Relaxed crystal structures

CaHfGeO5 (C2/c), relaxed in r2SCAN:
{"group": "C2/c", "cell": {"a": 6.829, "b": 9.104, "c": 7.44, "beta": 113.41}, "sites": [["Ca", "4e", 0, 0.3295, 0.25], ["Hf", "4a", 0, 0, 0], ["Ge", "4e", 0, 0.6788, 0.25], ["O", "4e", 0, 0.0838, 0.25], ["O", "8f", 0.1112, 0.2104, 0.6212], ["O", "8f", 0.1796, 0.4425, 0.9179]]}
